Relaxed crystal structures

V4Mn3Fe (Im-3m), relaxed in r2SCAN:
{"group": "Im-3m", "cell": {"a": 5.967}, "sites": [["V", "8c", 0.25, 0.25, 0.25], ["Mn", "6b", 0, 0.5, 0.5], ["Fe", "2a", 0, 0, 0]]}

V5Mn4Fe (R-3m), relaxed in r2SCAN:
{"group": "R-3m", "cell": {"a": 4.22, "c": 25.859}, "sites": [["Fe", "3a", 0, 0, 0], ["V", "6c", 0, 0, 0.0991], ["Mn", "6c", 0, 0, 0.2], ["V", "6c", 0, 0, 0.3006], ["Mn", "6c", 0, 0, 0.4004], ["V", "3b", 0, 0, 0.5]]}

V7Mn6Fe2 (I4/mmm), relaxed in r2SCAN:
{"group": "I4/mmm", "cell": {"a": 2.969, "c": 44.183}, "sites": [["V", "2a", 0, 0, 0], ["V", "4e", 0, 0, 0.0673], ["V", "4e", 0, 0, 0.1348], ["V", "4e", 0, 0, 0.2023], ["Fe", "4e", 0, 0, 0.2663], ["Mn", "4e", 0, 0, 0.3322], ["Mn", "4e", 0, 0, 0.3991], ["Mn", "4e", 0, 0, 0.4664]]}

V5Mn4Fe2 (I4/mmm), relaxed in r2SCAN:
{"group": "I4/mmm", "cell": {"a": 2.969, "c": 32.307}, "sites": [["V", "2a", 0, 0, 0], ["V", "4e", 0, 0, 0.0923], ["V", "4e", 0, 0, 0.1847], ["Fe", "4e", 0, 0, 0.2723], ["Mn", "4e", 0, 0, 0.3625], ["Mn", "4e", 0, 0, 0.4541]]}

Ti2MnFe (Fm-3m), no spin, relaxed in r2SCAN:
{"group": "Fm-3m", "cell": {"a": 5.894}, "sites": [["Ti", "8c", 0.25, 0.25, 0.25], ["Mn", "4a", 0, 0, 0], ["Fe", "4b", 0.5, 0.5, 0.5]]}

Nb4Mn3Fe (Im-3m), relaxed in r2SCAN:
{"group": "Im-3m", "cell": {"a": 6.11}, "sites": [["Nb", "8c", 0.25, 0.25, 0.25], ["Mn", "6b", 0, 0.5, 0.5], ["Fe", "2a", 0, 0, 0]]}

V9Mn8Fe2 (I4/mmm), relaxed in r2SCAN:
{"group": "I4/mmm", "cell": {"a": 2.971, "c": 56.074}, "sites": [["V", "2a", 0, 0, 0], ["V", "4e", 0, 0, 0.053], ["V", "4e", 0, 0, 0.106], ["V", "4e", 0, 0, 0.1591], ["V", "4e", 0, 0, 0.2124], ["Fe", "4e", 0, 0, 0.2628], ["Mn", "4e", 0, 0, 0.3148], ["Mn", "4e", 0, 0, 0.3676], ["Mn", "4e", 0, 0, 0.4205], ["Mn", "4e", 0, 0, 0.4735]]}

V9Mn8Fe2 (R-3m), relaxed in r2SCAN:
{"group": "R-3m", "cell": {"a": 4.173, "c": 49.164}, "sites": [["V", "3a", 0, 0, 0], ["Mn", "6c", 0, 0, 0.0525], ["V", "6c", 0, 0, 0.1056], ["Fe", "6c", 0, 0, 0.1574], ["Mn", "6c", 0, 0, 0.211], ["V", "6c", 0, 0, 0.2631], ["Mn", "6c", 0, 0, 0.3158], ["V", "6c", 0, 0, 0.3684], ["Mn", "6c", 0, 0, 0.421], ["V", "6c", 0, 0, 0.4737]]}

V9Mn8Fe2 (R3), relaxed in r2SCAN:
{"group": "R3", "cell": {"a": 18.34, "c": 5.153}, "sites": [["Fe", "3a", 0, 0, 0], ["V", "9b", 0.053, 0.6315, 0.0107], ["V", "9b", 0.1048, 0.2628, 0.0078], ["V", "9b", 0.2126, 0.5286, 0.0025], ["V", "9b", 0.2626, 0.1572, 0.0083], ["V", "9b", 0.422, 0.0538, 0.008], ["V", "9b", 0.5292, 0.3161, 0.0146], ["Mn", "3a", 0, 0, 0.4995], ["Mn", "9b", 0.053, 0.6316, 0.5087], ["Mn", "9b", 0.1054, 0.2637, 0.5077], ["Fe", "9b", 0.2113, 0.5271, 0.5084], ["Mn", "9b", 0.2633, 0.1581, 0.5076], ["Mn", "9b", 0.4209, 0.0523, 0.51], ["Mn", "9b", 0.525, 0.3155, 0.5116]]}

V7Mn6Fe2 (P2/m), relaxed in r2SCAN:
{"group": "P2/m", "cell": {"a": 9.032, "b": 4.729, "c": 9.11, "beta": 90.46}, "sites": [["Mn", "1a", 0, 0, 0], ["Mn", "1h", 0.5, 0.5, 0.5], ["V", "2m", 0.3991, 0, 0.3934], ["V", "2n", 0.107, 0.5, 0.8989], ["V", "2m", 0.4681, 0, 0.1282], ["V", "2m", 0.1305, 0, 0.464], ["V", "2n", 0.3732, 0.5, 0.9653], ["Mn", "2n", 0.0375, 0.5, 0.6338], ["Fe", "2m", 0.7361, 0, 0.0631], ["Mn", "2m", 0.0689, 0, 0.741], ["Mn", "2n", 0.432, 0.5, 0.2424], ["Fe", "2n", 0.7599, 0.5, 0.5681], ["V", "4o", 0.1844, 0.2515, 0.1828], ["Mn", "4o", 0.3176, 0.7499, 0.6836]]}

V7Mn6Fe2 (P4/mmm), relaxed in r2SCAN:
{"group": "P4/mmm", "cell": {"a": 2.967, "c": 44.45}, "sites": [["Fe", "1a", 0, 0, 0], ["Fe", "2h", 0.5, 0.5, 0.0314], ["V", "2g", 0, 0, 0.0628], ["Mn", "2h", 0.5, 0.5, 0.0969], ["V", "2g", 0, 0, 0.1298], ["Mn", "2h", 0.5, 0.5, 0.1635], ["V", "2g", 0, 0, 0.1969], ["Mn", "2h", 0.5, 0.5, 0.2304], ["V", "2g", 0, 0, 0.264], ["Mn", "2h", 0.5, 0.5, 0.2975], ["V", "2g", 0, 0, 0.3312], ["Mn", "2h", 0.5, 0.5, 0.3648], ["V", "2g", 0, 0, 0.3987], ["Mn", "2h", 0.5, 0.5, 0.4321], ["V", "2g", 0, 0, 0.4667], ["Fe", "1d", 0.5, 0.5, 0.5]]}

V5Mn4Fe2 (P4/mmm), relaxed in r2SCAN:
{"group": "P4/mmm", "cell": {"a": 2.969, "c": 32.316}, "sites": [["V", "1a", 0, 0, 0], ["Mn", "2h", 0.5, 0.5, 0.0456], ["V", "2g", 0, 0, 0.0928], ["Fe", "2h", 0.5, 0.5, 0.1358], ["Fe", "2g", 0, 0, 0.1804], ["V", "2h", 0.5, 0.5, 0.2234], ["Mn", "2g", 0, 0, 0.2706], ["V", "2h", 0.5, 0.5, 0.3157], ["Mn", "2g", 0, 0, 0.3621], ["V", "2h", 0.5, 0.5, 0.408], ["Mn", "2g", 0, 0, 0.454], ["V", "1d", 0.5, 0.5, 0.5]]}

V5Mn4Fe2 (R-3m), relaxed in r2SCAN:
{"group": "R-3m", "cell": {"a": 4.152, "c": 28.643}, "sites": [["V", "3a", 0, 0, 0], ["Mn", "6c", 0, 0, 0.0903], ["Fe", "6c", 0, 0, 0.1827], ["V", "6c", 0, 0, 0.2721], ["Mn", "6c", 0, 0, 0.3638], ["V", "6c", 0, 0, 0.4549]]}
